Relaxed point defects in SbAsSe3 (Pnma)

Each is one defect in a periodic cell, named by the atoms that it adds and removes. Nearby atoms may have rearranged, and its site needn't be the most stable one. Unless it was free, the lattice is the bulk crystal's, which may come from another functional.

Ti in place of one As atom (As11Sb12Se36Ti, atomic moments summing to 0.9 μB), relaxed in HSE06:
60
Lattice="9.6193 0 0 0 11.6165 0 0 0 13.8664" pbc="T T T"
Se 8.077 10.642 0.346
Se 8.073 2.883 0.356
Se 8.07 6.765 0.378
As 3.432 2.885 0.758
As 3.43 6.758 0.757
As 3.43 10.629 0.768
Se 4.823 0.998 1.65
Se 4.815 4.881 1.659
Se 4.816 8.747 1.663
Sb 0.321 0.968 1.835
Sb 0.32 8.716 1.835
Sb 0.326 4.836 1.85
Se 1.947 2.912 2.858
Se 1.943 6.789 2.851
Se 1.948 10.658 2.854
Se 6.746 2.899 4.06
Se 6.721 6.777 4.053
Se 6.748 10.663 4.069
Sb 5.146 4.818 5.041
Sb 5.135 8.693 5.032
Sb 5.165 0.978 5.07
Se 9.579 4.896 5.301
Se 9.571 8.736 5.305
Se 0.022 0.974 5.394
As 8.2 6.739 6.233
As 8.231 2.89 6.296
As 8.176 10.596 6.259
Se 3.244 6.768 6.527
Se 3.172 2.831 6.607
Se 3.132 10.725 6.613
Se 6.407 0.985 7.343
Se 6.406 4.828 7.309
Se 6.35 8.747 7.308
Ti 1.502 0.958 7.538
As 1.42 4.868 7.666
As 1.373 8.73 7.664
Se 0.044 2.889 8.505
Se 0.008 6.742 8.567
Se 0.03 10.59 8.551
Sb 4.495 6.784 8.772
Sb 4.473 2.901 8.855
Sb 4.44 10.666 8.86
Se 2.848 0.988 9.8
Se 2.857 4.845 9.811
Se 2.861 8.692 9.816
Se 7.722 0.958 10.984
Se 7.72 4.834 11.007
Se 7.721 8.693 11.005
Sb 9.356 2.905 11.986
Sb 9.372 6.773 12.022
Sb 9.357 10.644 11.964
Se 4.866 2.875 12.218
Se 4.859 6.739 12.201
Se 4.866 10.6 12.203
As 6.265 0.981 13.093
As 6.264 4.868 13.096
As 6.267 8.728 13.089
Se 1.615 0.98 13.477
Se 1.61 4.845 13.478
Se 1.611 8.721 13.468

Ti in place of one As atom (As11Sb12Se36Ti, charge -1), relaxed in HSE06:
60
Lattice="9.6193 0 0 0 11.6165 0 0 0 13.8664" pbc="T T T"
Se 8.032 2.906 0.357
Se 8.021 6.768 0.352
Se 8.042 10.626 0.37
As 3.378 2.926 0.753
As 3.358 6.771 0.756
As 3.383 10.621 0.762
Se 4.757 1.035 1.647
Se 4.746 4.87 1.647
Se 4.735 8.743 1.667
Sb 0.247 0.973 1.886
Sb 0.274 4.855 1.873
Sb 0.249 8.732 1.86
Se 1.907 2.916 2.837
Se 1.905 6.789 2.837
Se 1.878 10.669 2.859
Se 6.813 2.945 3.903
Se 6.664 6.811 3.924
Se 6.737 10.644 3.865
Sb 5.324 0.988 4.85
Sb 5.299 4.857 5.035
Sb 5.255 8.733 5.046
Se 0.141 4.925 5.195
Se 0.122 8.681 5.222
Se 0.26 1.106 5.47
As 8.407 2.976 6.23
As 8.349 6.66 6.238
As 8.344 10.348 6.272
Se 3.186 2.713 6.718
Se 3.305 6.809 6.653
Se 3.131 10.799 6.833
Se 6.632 1.036 7.123
Se 6.576 4.905 7.273
Se 6.574 8.821 7.256
Ti 1.522 0.944 7.655
As 1.577 4.825 7.726
As 1.556 8.662 7.729
Se 9.594 6.686 8.442
Se 9.589 10.577 8.419
Se 0.019 2.933 8.45
Sb 4.922 2.468 8.6
Sb 4.305 6.756 9.074
Sb 4.21 11.318 9.155
Se 2.814 4.758 9.856
Se 2.637 8.585 9.942
Se 2.103 0.824 10.1
Se 7.706 0.95 10.999
Se 7.688 4.825 10.987
Se 7.68 8.699 10.998
Sb 9.348 2.9 12.002
Sb 9.335 6.781 11.992
Sb 9.393 10.672 12.003
Se 4.815 2.839 12.169
Se 4.807 6.727 12.212
Se 4.821 10.626 12.252
As 6.226 4.828 13.036
As 6.23 1.008 13.091
As 6.269 8.724 13.061
Se 1.474 0.964 13.487
Se 1.522 4.855 13.46
Se 1.548 8.721 13.473

Ti in place of one As atom (As11Sb12Se36Ti, charge -3, atomic moments summing to 1.6 μB), relaxed in HSE06:
60
Lattice="9.6193 0 0 0 11.6165 0 0 0 13.8664" pbc="T T T"
Se 8.012 2.901 0.366
Se 8.032 6.774 0.406
Se 8.04 10.658 0.368
As 3.434 3.026 0.782
As 3.411 6.919 0.763
As 3.401 10.776 0.786
Se 4.823 0.914 1.625
Se 4.825 4.777 1.638
Se 4.794 8.671 1.66
Sb 0.245 1.091 1.793
Sb 0.27 4.954 1.809
Sb 0.23 8.829 1.777
Se 1.891 2.975 2.84
Se 1.875 6.854 2.833
Se 1.873 10.732 2.828
Se 6.7 2.878 4.06
Se 6.694 6.764 4.055
Se 6.712 10.657 4.065
Sb 5.105 4.785 5.02
Sb 5.085 8.685 5.012
Sb 5.133 0.966 5.085
Se 9.569 4.897 5.277
Se 9.559 8.744 5.253
Se 9.61 0.982 5.363
As 8.2 6.725 6.202
As 8.191 10.556 6.235
As 8.252 2.853 6.312
Se 3.259 6.779 6.507
Se 3.23 2.856 6.618
Se 3.212 10.705 6.647
Se 6.37 4.856 7.31
Se 6.339 8.736 7.288
Se 6.4 0.981 7.36
Ti 1.514 0.951 7.503
As 1.385 4.87 7.696
As 1.384 8.756 7.692
Se 0.023 2.93 8.507
Se 0.003 10.556 8.547
Se 0.002 6.748 8.576
Sb 4.55 6.789 8.725
Sb 4.503 2.91 8.891
Sb 4.504 10.662 8.922
Se 2.882 0.979 9.779
Se 2.855 4.856 9.796
Se 2.849 8.698 9.79
Se 7.698 0.888 10.998
Se 7.674 4.778 11.029
Se 7.673 8.63 11.034
Sb 9.327 2.79 12.031
Sb 9.345 10.52 12.024
Sb 9.326 6.649 12.059
Se 4.772 2.978 12.229
Se 4.742 6.866 12.228
Se 4.786 10.666 12.232
As 6.189 0.833 13.071
As 6.172 4.723 13.089
As 6.174 8.601 13.081
Se 1.549 0.974 13.452
Se 1.558 4.841 13.455
Se 1.568 8.709 13.457

Ti in place of one As atom (As11Sb12Se36Ti, charge -2, atomic moments summing to 0.9 μB), relaxed in HSE06:
60
Lattice="9.6193 0 0 0 11.6165 0 0 0 13.8664" pbc="T T T"
Se 8.069 2.901 0.366
Se 8.068 6.758 0.358
Se 8.074 10.611 0.361
As 3.402 6.771 0.742
As 3.411 2.927 0.765
As 3.425 10.61 0.762
Se 4.791 1.025 1.639
Se 4.76 4.853 1.664
Se 4.756 8.748 1.687
Sb 0.263 0.967 1.924
Sb 0.292 4.862 1.863
Sb 0.282 8.726 1.881
Se 1.94 2.905 2.832
Se 1.93 6.787 2.844
Se 1.914 10.665 2.863
Se 6.752 2.951 3.881
Se 6.599 6.815 3.916
Se 6.732 10.64 3.879
Sb 5.298 0.982 4.872
Sb 5.214 4.872 5.056
Sb 5.205 8.733 5.081
Se 0.115 4.911 5.179
Se 0.115 8.717 5.211
Se 0.193 1.081 5.39
As 8.394 2.952 6.165
As 8.309 10.354 6.248
As 8.319 6.654 6.257
Se 3.193 2.743 6.646
Se 3.304 6.805 6.618
Se 3.128 10.788 6.849
Se 6.608 1.032 7.139
Se 6.561 4.924 7.259
Se 6.563 8.793 7.265
Ti 1.453 0.961 7.658
As 1.511 4.802 7.721
As 1.528 8.74 7.727
Se 9.561 2.974 8.44
Se 9.545 6.683 8.437
Se 9.532 10.529 8.438
Sb 4.864 2.499 8.565
Sb 4.255 6.749 9.041
Sb 4.187 11.368 9.157
Se 2.769 4.753 9.851
Se 2.608 8.575 9.945
Se 2.081 0.815 10.182
Se 7.776 0.942 11.011
Se 7.703 4.827 10.999
Se 7.705 8.694 11.018
Sb 9.395 2.902 12.01
Sb 9.355 6.79 11.979
Sb 9.5 10.697 12.017
Se 4.867 2.829 12.155
Se 4.828 6.712 12.222
Se 4.875 10.616 12.267
As 6.242 4.822 13.023
As 6.282 0.999 13.092
As 6.335 8.748 13.077
Se 1.475 0.953 13.494
Se 1.565 4.855 13.464
Se 1.586 8.708 13.482

V in place of one As atom (As11Sb12Se36V, charge +2), loosely relaxed in r2SCAN+rVV10:
60
Lattice="9.6193 0 0 0 11.6165 0 0 0 13.8664" pbc="T T T"
Se 8.042 2.895 0.333
Se 8.043 10.64 0.349
Se 8.027 6.764 0.35
As 3.42 2.889 0.784
As 3.405 6.764 0.795
As 3.419 10.641 0.794
Se 4.864 0.994 1.684
Se 4.859 4.864 1.67
Se 4.858 8.765 1.67
Sb 0.269 0.966 1.841
Sb 0.275 4.827 1.863
Sb 0.271 8.711 1.862
Se 1.939 2.906 2.899
Se 1.94 6.781 2.904
Se 1.937 10.66 2.897
Se 6.727 6.782 3.986
Se 6.771 2.874 4.065
Se 6.776 10.666 4.075
Sb 5.131 4.823 4.886
Sb 5.097 8.688 4.943
Sb 5.081 0.974 5.067
Se 9.587 4.894 5.295
Se 9.598 8.717 5.277
Se 0.132 1.007 5.497
As 8.198 6.768 6.225
As 8.165 3.007 6.326
As 8.138 10.543 6.252
Se 3.083 2.791 6.639
Se 3.208 6.808 6.616
Se 3.061 10.746 6.678
Se 6.389 4.784 7.242
Se 6.37 8.784 7.265
Se 6.37 0.975 7.353
V 1.401 0.927 7.498
As 1.457 8.668 7.649
As 1.419 4.859 7.659
Se 0.078 2.773 8.5
Se 0.131 10.783 8.53
Se 9.606 6.737 8.571
Sb 4.499 2.871 8.903
Sb 4.489 10.69 8.942
Sb 4.447 6.759 8.986
Se 2.782 0.983 9.733
Se 2.807 4.828 9.874
Se 2.828 8.696 9.875
Se 7.696 0.952 10.941
Se 7.691 4.829 10.928
Se 7.704 8.702 10.927
Sb 9.361 2.899 11.942
Sb 9.375 6.776 11.982
Sb 9.367 10.646 11.961
Se 4.784 2.851 12.18
Se 4.785 6.737 12.177
Se 4.785 10.616 12.166
As 6.243 4.845 13.042
As 6.24 8.725 13.041
As 6.223 0.978 13.073
Se 1.597 0.974 13.468
Se 1.616 4.841 13.489
Se 1.611 8.71 13.484

V in place of one As atom (As11Sb12Se36V, atomic moments summing to 1.8 μB), relaxed in r2SCAN+rVV10:
60
Lattice="9.6193 0 0 0 11.6165 0 0 0 13.8664" pbc="T T T"
Se 8.043 10.648 0.348
Se 8.04 2.888 0.355
Se 8.031 6.768 0.378
As 3.4 2.889 0.766
As 3.4 6.762 0.754
As 3.398 10.636 0.77
Se 4.839 1.003 1.654
Se 4.835 4.883 1.653
Se 4.837 8.754 1.654
Sb 0.281 0.968 1.87
Sb 0.285 4.839 1.882
Sb 0.284 8.719 1.871
Se 1.925 2.916 2.918
Se 1.925 6.792 2.904
Se 1.929 10.66 2.914
Se 6.751 2.893 4.01
Se 6.719 6.769 4.024
Se 6.759 10.666 4.02
Sb 5.15 0.97 5.033
Sb 5.126 4.801 5.017
Sb 5.11 8.697 5.003
Se 9.604 4.883 5.295
Se 9.604 8.737 5.277
Se 0.061 0.978 5.381
As 8.209 6.739 6.237
As 8.207 10.605 6.246
As 8.239 2.851 6.302
Se 3.201 6.778 6.531
Se 3.125 2.807 6.628
Se 3.106 10.732 6.644
Se 6.39 0.97 7.348
Se 6.374 4.835 7.336
Se 6.348 8.742 7.311
V 1.511 0.953 7.54
As 1.41 4.848 7.682
As 1.401 8.742 7.685
Se 0.034 2.829 8.516
Se 0.038 10.668 8.546
Se 9.598 6.739 8.588
Sb 4.542 6.776 8.781
Sb 4.481 2.897 8.902
Sb 4.472 10.656 8.918
Se 2.814 0.969 9.794
Se 2.843 4.853 9.851
Se 2.838 8.683 9.852
Se 7.683 0.958 10.923
Se 7.685 4.834 10.941
Se 7.69 8.7 10.934
Sb 9.338 2.905 11.935
Sb 9.346 10.649 11.923
Sb 9.351 6.779 11.981
Se 4.79 2.87 12.216
Se 4.787 6.739 12.193
Se 4.791 10.604 12.207
As 6.242 0.985 13.09
As 6.237 4.866 13.085
As 6.242 8.728 13.08
Se 1.59 0.977 13.471
Se 1.588 4.845 13.471
Se 1.59 8.722 13.462

V in place of one As atom (As11Sb12Se36V, charge -2, atomic moments summing to 3 μB), loosely relaxed in r2SCAN+rVV10:
60
Lattice="9.6193 0 0 0 11.6165 0 0 0 13.8664" pbc="T T T"
Se 8.04 2.894 0.335
Se 8.062 10.653 0.327
Se 8.031 6.761 0.391
As 3.374 6.799 0.725
As 3.422 2.909 0.751
As 3.383 10.668 0.751
Se 4.845 0.999 1.642
Se 4.844 4.86 1.632
Se 4.816 8.743 1.655
Sb 0.257 0.997 1.875
Sb 0.255 4.864 1.891
Sb 0.229 8.743 1.873
Se 1.905 2.94 2.911
Se 1.893 6.812 2.887
Se 1.91 10.677 2.902
Se 6.72 2.898 4.036
Se 6.687 6.777 4.022
Se 6.734 10.671 4.021
Sb 5.068 4.815 5.047
Sb 5.07 8.705 5.033
Sb 5.106 0.976 5.084
Se 9.607 8.736 5.247
Se 9.616 4.907 5.27
Se 0.045 0.977 5.366
As 8.227 6.754 6.179
As 8.209 10.618 6.204
As 8.229 2.853 6.271
Se 3.252 6.772 6.501
Se 3.197 2.832 6.618
Se 3.156 10.717 6.653
Se 6.387 4.835 7.335
Se 6.348 8.738 7.319
Se 6.42 0.975 7.36
V 1.487 0.951 7.552
As 1.374 4.834 7.735
As 1.398 8.74 7.729
Se -0.001 2.883 8.538
Se 0.003 10.604 8.549
Se 9.573 6.735 8.612
Sb 4.59 6.772 8.745
Sb 4.502 2.899 8.907
Sb 4.509 10.65 8.908
Se 2.845 0.961 9.785
Se 2.852 8.675 9.849
Se 2.86 4.847 9.863
Se 7.7 0.941 10.925
Se 7.72 4.81 10.961
Se 7.683 8.672 10.953
Sb 9.397 2.883 11.905
Sb 9.364 10.608 11.876
Sb 9.376 6.742 11.981
Se 4.802 2.887 12.234
Se 4.779 6.756 12.214
Se 4.794 10.601 12.223
As 6.279 0.957 13.112
As 6.25 4.832 13.124
As 6.219 8.701 13.1
Se 1.586 0.974 13.479
Se 1.592 4.848 13.46
Se 1.592 8.714 13.472

V in place of one As atom (As11Sb12Se36V, charge -4, atomic moments summing to 2 μB), relaxed in r2SCAN+rVV10:
60
Lattice="9.6193 0 0 0 11.6165 0 0 0 13.8664" pbc="T T T"
Se 8.048 2.898 0.379
Se 8.04 6.784 0.399
Se 8.048 10.651 0.356
As 3.415 3.059 0.78
As 3.428 6.896 0.772
As 3.443 10.785 0.773
Se 4.882 0.898 1.629
Se 4.883 8.633 1.642
Se 4.84 4.825 1.653
Sb 0.236 1.076 1.836
Sb 0.195 4.957 1.833
Sb 0.235 8.837 1.835
Se 1.894 2.986 2.887
Se 1.9 6.853 2.862
Se 1.927 10.725 2.88
Se 6.704 2.882 4.008
Se 6.703 6.765 4.025
Se 6.763 10.659 3.993
Sb 5.063 4.811 5.031
Sb 5.083 8.695 4.993
Sb 5.121 0.961 5.052
Se 0.004 4.923 5.268
Se 0.002 8.719 5.254
Se 0.059 0.958 5.393
As 8.238 6.739 6.206
As 8.227 10.61 6.202
As 8.236 2.856 6.269
Se 3.272 6.772 6.49
Se 3.21 2.829 6.629
Se 3.151 10.713 6.671
Se 6.424 0.971 7.344
Se 6.4 4.821 7.332
Se 6.326 8.741 7.317
V 1.507 0.952 7.554
As 1.369 4.846 7.724
As 1.41 8.752 7.695
Se 9.613 2.885 8.502
Se 0.004 10.604 8.526
Se 9.577 6.733 8.612
Sb 4.621 6.777 8.74
Sb 4.492 2.902 8.945
Sb 4.515 10.67 8.946
Se 2.819 0.974 9.801
Se 2.868 8.67 9.844
Se 2.833 4.837 9.869
Se 7.687 0.898 10.944
Se 7.71 4.773 10.997
Se 7.683 8.623 10.98
Sb 9.388 2.79 11.97
Sb 9.434 6.653 12.037
Sb 9.362 10.535 11.952
Se 4.725 2.996 12.247
Se 4.772 6.809 12.198
Se 4.741 10.713 12.225
As 6.177 0.837 13.081
As 6.202 4.736 13.083
As 6.211 8.566 13.074
Se 1.574 8.722 13.441
Se 1.585 0.975 13.468
Se 1.569 4.833 13.451

V in place of one As atom (As11Sb12Se36V, charge -3, atomic moments summing to 2.5 μB), loosely relaxed in r2SCAN+rVV10:
60
Lattice="9.6193 0 0 0 11.6165 0 0 0 13.8664" pbc="T T T"
Se 8.137 10.642 0.329
Se 8.094 2.898 0.353
Se 8.108 6.761 0.366
As 3.468 2.922 0.744
As 3.465 6.774 0.721
As 3.49 10.607 0.738
Se 4.878 1.01 1.642
Se 4.841 4.881 1.664
Se 4.853 8.755 1.678
Sb 0.288 8.732 1.875
Sb 0.305 0.967 1.975
Sb 0.338 4.856 1.963
Se 2.007 2.907 2.922
Se 1.99 6.8 2.871
Se 1.974 10.656 2.903
Se 6.683 2.951 3.892
Se 6.736 10.641 3.908
Se 6.541 6.796 3.974
Sb 5.2 0.976 4.911
Sb 5.049 4.845 5.121
Se 0.059 4.968 5.151
Se 0.041 8.735 5.188
Sb 5.069 8.709 5.156
Se 0.133 0.986 5.327
As 8.261 10.521 6.125
As 8.253 2.909 6.154
As 8.207 6.715 6.204
Se 3.261 6.785 6.565
Se 3.186 2.715 6.681
Se 3.103 10.773 6.818
Se 6.6 1.061 7.157
Se 6.484 4.843 7.295
Se 6.448 8.791 7.319
V 1.394 0.957 7.627
As 1.37 4.816 7.735
As 1.419 8.777 7.741
Se 9.512 2.902 8.443
Se 9.443 6.691 8.489
Se 9.523 10.604 8.462
Sb 4.714 2.428 8.744
Sb 4.283 6.752 9.003
Sb 4.293 11.145 9.111
Se 2.722 4.785 9.866
Se 2.592 8.578 9.955
Se 2.298 0.896 10.113
Se 7.803 0.957 10.958
Se 7.743 4.826 10.973
Se 7.766 8.697 10.969
Sb 9.451 6.79 11.946
Sb 9.597 10.724 11.876
Sb 9.481 2.907 11.968
Se 4.853 2.838 12.194
Se 4.858 6.727 12.191
Se 4.879 10.613 12.239
As 6.297 4.829 13.045
As 6.34 0.994 13.11
As 6.377 8.757 13.064
Se 1.628 8.712 13.45
Se 1.556 0.972 13.496
Se 1.62 4.848 13.482

V in place of one As atom (As11Sb12Se36V, charge -1, atomic moments summing to 2.5 μB), loosely relaxed in r2SCAN+rVV10:
60
Lattice="9.6193 0 0 0 11.6165 0 0 0 13.8664" pbc="T T T"
Se 8.045 2.886 0.341
Se 8.048 10.646 0.341
Se 8.038 6.767 0.376
As 3.401 6.761 0.746
As 3.405 2.888 0.759
As 3.401 10.637 0.76
Se 4.836 1.005 1.654
Se 4.825 4.886 1.661
Se 4.827 8.751 1.657
Sb 0.273 0.969 1.877
Sb 0.278 4.838 1.888
Sb 0.275 8.724 1.875
Se 1.925 2.915 2.911
Se 1.92 6.794 2.895
Se 1.923 10.663 2.911
Se 6.724 2.904 4.029
Se 6.708 6.775 4.032
Se 6.739 10.662 4.018
Sb 5.09 8.707 5.036
Sb 5.123 0.97 5.076
Sb 5.082 4.811 5.055
Se 0.001 4.893 5.288
Se 0.002 8.745 5.269
Se 0.051 0.977 5.364
As 8.217 6.747 6.205
As 8.212 10.618 6.223
As 8.231 2.856 6.284
Se 3.24 6.774 6.507
Se 3.193 2.833 6.609
Se 3.157 10.715 6.644
Se 6.398 4.84 7.335
Se 6.368 8.73 7.32
Se 6.425 0.973 7.359
V 1.488 0.952 7.549
As 1.38 4.833 7.719
As 1.39 8.738 7.714
Se 9.611 2.877 8.532
Se 0.005 10.608 8.544
Se 9.573 6.733 8.607
Sb 4.552 6.781 8.753
Sb 4.496 2.897 8.886
Sb 4.5 10.636 8.902
Se 2.85 0.956 9.78
Se 2.853 4.845 9.859
Se 2.841 8.683 9.862
Se 7.679 0.954 10.92
Se 7.676 8.697 10.942
Se 7.674 4.837 10.953
Sb 9.342 2.905 11.904
Sb 9.348 10.643 11.895
Sb 9.356 6.78 11.969
Se 4.797 2.872 12.221
Se 4.791 6.737 12.194
Se 4.794 10.599 12.214
As 6.243 0.988 13.099
As 6.236 4.864 13.097
As 6.238 8.726 13.091
Se 1.587 0.979 13.469
Se 1.58 4.846 13.469
Se 1.585 8.725 13.457

V in place of one As atom (As11Sb12Se36V, charge +1, atomic moments summing to 1 μB), loosely relaxed in r2SCAN+rVV10:
60
Lattice="9.6193 0 0 0 11.6165 0 0 0 13.8664" pbc="T T T"
Se 8.045 2.889 0.342
Se 8.045 10.641 0.34
Se 8.029 6.77 0.361
As 3.419 2.887 0.775
As 3.414 6.765 0.782
As 3.42 10.634 0.79
Se 4.855 1.006 1.674
Se 4.848 4.867 1.67
Se 4.853 8.755 1.671
Sb 0.266 0.961 1.856
Sb 0.277 4.831 1.871
Sb 0.273 8.714 1.864
Se 1.932 2.907 2.901
Se 1.933 6.783 2.904
Se 1.941 10.66 2.901
Se 6.707 6.787 4.018
Se 6.777 2.884 4.067
Se 6.748 10.671 4.051
Sb 5.112 4.826 4.972
Sb 5.097 8.702 5.001
Sb 5.098 0.964 5.056
Se 9.584 4.891 5.289
Se 9.587 8.751 5.292
Se 0.074 0.965 5.435
As 8.184 6.758 6.246
As 8.19 2.94 6.293
As 8.167 10.605 6.272
Se 3.09 2.834 6.626
Se 3.213 6.746 6.559
Se 3.092 10.747 6.645
Se 6.372 0.987 7.35
Se 6.404 4.787 7.283
Se 6.321 8.732 7.33
V 1.453 0.983 7.522
As 1.385 8.739 7.643
As 1.422 4.894 7.655
Se 0.067 2.786 8.497
Se 0.069 10.685 8.54
Se 9.588 6.755 8.579
Sb 4.449 2.883 8.914
Sb 4.48 6.787 8.873
Sb 4.467 10.682 8.917
Se 2.762 0.969 9.769
Se 2.794 4.842 9.858
Se 2.847 8.696 9.856
Se 7.689 0.958 10.933
Se 7.69 4.828 10.94
Se 7.695 8.703 10.931
Sb 9.364 2.903 11.948
Sb 9.361 10.649 11.933
Sb 9.371 6.775 11.982
Se 4.786 2.859 12.187
Se 4.786 6.735 12.18
Se 4.785 10.614 12.175
As 6.228 0.976 13.071
As 6.233 4.856 13.058
As 6.239 8.727 13.054
Se 1.595 0.975 13.475
Se 1.596 4.844 13.477
Se 1.606 8.715 13.479

V in place of one As atom (As11Sb12Se36V, charge +2), relaxed in HSE06:
60
Lattice="9.6193 0 0 0 11.6165 0 0 0 13.8664" pbc="T T T"
Se 8.055 2.905 0.354
Se 8.049 6.759 0.355
Se 8.063 10.623 0.351
As 3.399 2.877 0.861
As 3.369 6.752 0.885
As 3.4 10.646 0.863
Se 4.801 0.978 1.711
Se 4.796 4.847 1.724
Se 4.807 8.765 1.707
Sb 0.254 0.965 1.802
Sb 0.241 4.83 1.806
Sb 0.229 8.71 1.791
Se 1.883 2.899 2.863
Se 1.883 6.781 2.873
Se 1.88 10.653 2.855
Se 6.713 2.873 4.036
Se 6.764 6.78 3.953
Se 6.764 10.669 4.085
Sb 5.183 4.838 4.821
Sb 5.152 8.695 4.828
Sb 5.115 0.982 5.089
Se 9.579 4.903 5.316
Se 9.598 8.693 5.307
Se 0.212 1.007 5.503
As 8.255 6.772 6.258
As 8.125 10.446 6.315
As 8.148 3.119 6.392
Se 3.079 2.749 6.641
Se 3.22 6.868 6.697
Se 3.041 10.746 6.669
Se 6.436 4.776 7.213
Se 6.412 8.81 7.184
V 1.361 0.911 7.426
Se 6.331 0.979 7.387
As 1.528 8.65 7.631
As 1.458 4.855 7.66
Se 0.085 2.825 8.464
Se 0.009 6.718 8.524
Se 0.125 10.811 8.503
Sb 4.484 2.844 8.848
Sb 4.457 10.713 8.884
Sb 4.366 6.758 9.115
Se 2.79 0.983 9.7
Se 2.772 4.805 9.88
Se 2.793 8.712 9.889
Se 7.736 0.951 10.993
Se 7.729 4.823 10.981
Se 7.751 8.7 10.974
Sb 9.378 2.89 12.016
Sb 9.408 6.773 12.044
Sb 9.392 10.649 12.014
Se 4.836 10.628 12.147
Se 4.828 2.849 12.167
Se 4.819 6.74 12.162
As 6.231 0.979 13.014
As 6.262 4.832 12.973
As 6.262 8.74 12.969
Se 1.571 0.975 13.471
Se 1.597 4.848 13.49
Se 1.581 8.692 13.471

V in place of one As atom (As11Sb12Se36V, charge +1, atomic moments summing to 1.1 μB), loosely relaxed in HSE06:
60
Lattice="9.6193 0 0 0 11.6165 0 0 0 13.8664" pbc="T T T"
Se 8.057 2.884 0.349
Se 8.052 10.635 0.345
Se 8.047 6.771 0.374
As 3.411 2.886 0.776
As 3.407 6.762 0.788
As 3.411 10.627 0.79
Se 4.811 1.007 1.664
Se 4.8 4.864 1.671
Se 4.803 8.746 1.677
Sb 0.286 0.968 1.831
Sb 0.287 4.829 1.84
Sb 0.29 8.712 1.84
Se 1.931 10.659 2.849
Se 1.922 2.905 2.852
Se 1.912 6.773 2.86
Se 6.708 6.782 4.049
Se 6.756 2.881 4.079
Se 6.732 10.665 4.077
Sb 5.169 4.828 5.024
Sb 5.146 8.703 5.025
Sb 5.15 0.977 5.077
Se 9.563 4.884 5.3
Se 9.567 8.759 5.31
Se 0.044 0.961 5.429
As 8.214 2.923 6.316
As 8.193 6.753 6.271
As 8.194 10.62 6.292
Se 3.222 6.737 6.535
Se 3.092 2.827 6.61
Se 3.09 10.736 6.63
Se 6.428 4.799 7.304
Se 6.33 8.735 7.334
Se 6.375 0.997 7.355
V 1.496 0.97 7.518
As 1.406 4.876 7.65
As 1.374 8.743 7.638
Se 0.051 2.846 8.489
Se 0.05 10.633 8.526
Se 9.597 6.752 8.556
Sb 4.449 6.784 8.799
Sb 4.405 2.903 8.865
Sb 4.439 10.671 8.857
Se 2.795 0.974 9.741
Se 2.792 4.848 9.817
Se 2.856 8.699 9.806
Se 7.705 0.967 10.983
Se 7.7 4.837 11
Se 7.694 8.7 10.998
Sb 9.35 2.909 11.988
Sb 9.346 6.775 12.019
Sb 9.339 10.649 11.975
Se 4.833 2.874 12.192
Se 4.82 6.733 12.191
Se 4.83 10.612 12.176
As 6.229 0.98 13.063
As 6.236 4.861 13.068
As 6.239 8.731 13.062
Se 1.575 0.972 13.473
Se 1.578 4.851 13.476
Se 1.59 8.723 13.485

V in place of one As atom (As11Sb12Se36V, atomic moments summing to 1.8 μB), relaxed in HSE06:
60
Lattice="9.6193 0 0 0 11.6165 0 0 0 13.8664" pbc="T T T"
Se 8.045 10.645 0.348
Se 8.043 2.883 0.353
Se 8.038 6.765 0.377
As 3.395 6.759 0.744
As 3.397 2.885 0.75
As 3.397 10.633 0.755
Se 4.794 1 1.644
Se 4.785 4.884 1.648
Se 4.789 8.749 1.648
Sb 0.301 0.97 1.837
Sb 0.3 8.717 1.84
Sb 0.304 4.839 1.85
Se 1.919 2.914 2.861
Se 1.915 6.79 2.852
Se 1.921 10.658 2.855
Se 6.745 2.889 4.039
Se 6.717 6.77 4.05
Se 6.759 10.666 4.053
Sb 5.182 0.971 5.046
Sb 5.171 4.808 5.035
Sb 5.151 8.698 5.024
Se 9.57 4.888 5.316
Se 9.569 8.733 5.3
Se 0.054 0.97 5.413
As 8.257 2.844 6.329
As 8.208 6.738 6.257
As 8.214 10.602 6.271
Se 3.214 6.776 6.529
Se 3.117 2.793 6.624
Se 3.1 10.737 6.641
Se 6.392 0.981 7.335
Se 6.374 4.833 7.33
Se 6.34 8.751 7.311
V 1.53 0.955 7.55
As 1.414 4.86 7.663
As 1.408 8.745 7.671
Se 0.054 2.845 8.497
Se 0.056 10.657 8.531
Se 0.007 6.743 8.565
Sb 4.507 6.772 8.749
Sb 4.445 2.888 8.863
Sb 4.437 10.664 8.88
Se 2.815 0.97 9.784
Se 2.85 4.842 9.809
Se 2.848 8.69 9.813
Se 7.688 0.959 10.98
Se 7.692 4.835 10.997
Se 7.698 8.698 10.993
Sb 9.317 2.905 11.978
Sb 9.333 6.776 12.017
Sb 9.322 10.648 11.969
Se 4.833 2.875 12.219
Se 4.829 6.74 12.205
Se 4.833 10.604 12.207
As 6.239 0.989 13.099
As 6.236 4.869 13.098
As 6.239 8.733 13.093
Se 1.584 0.98 13.474
Se 1.579 4.847 13.473
Se 1.577 8.724 13.464
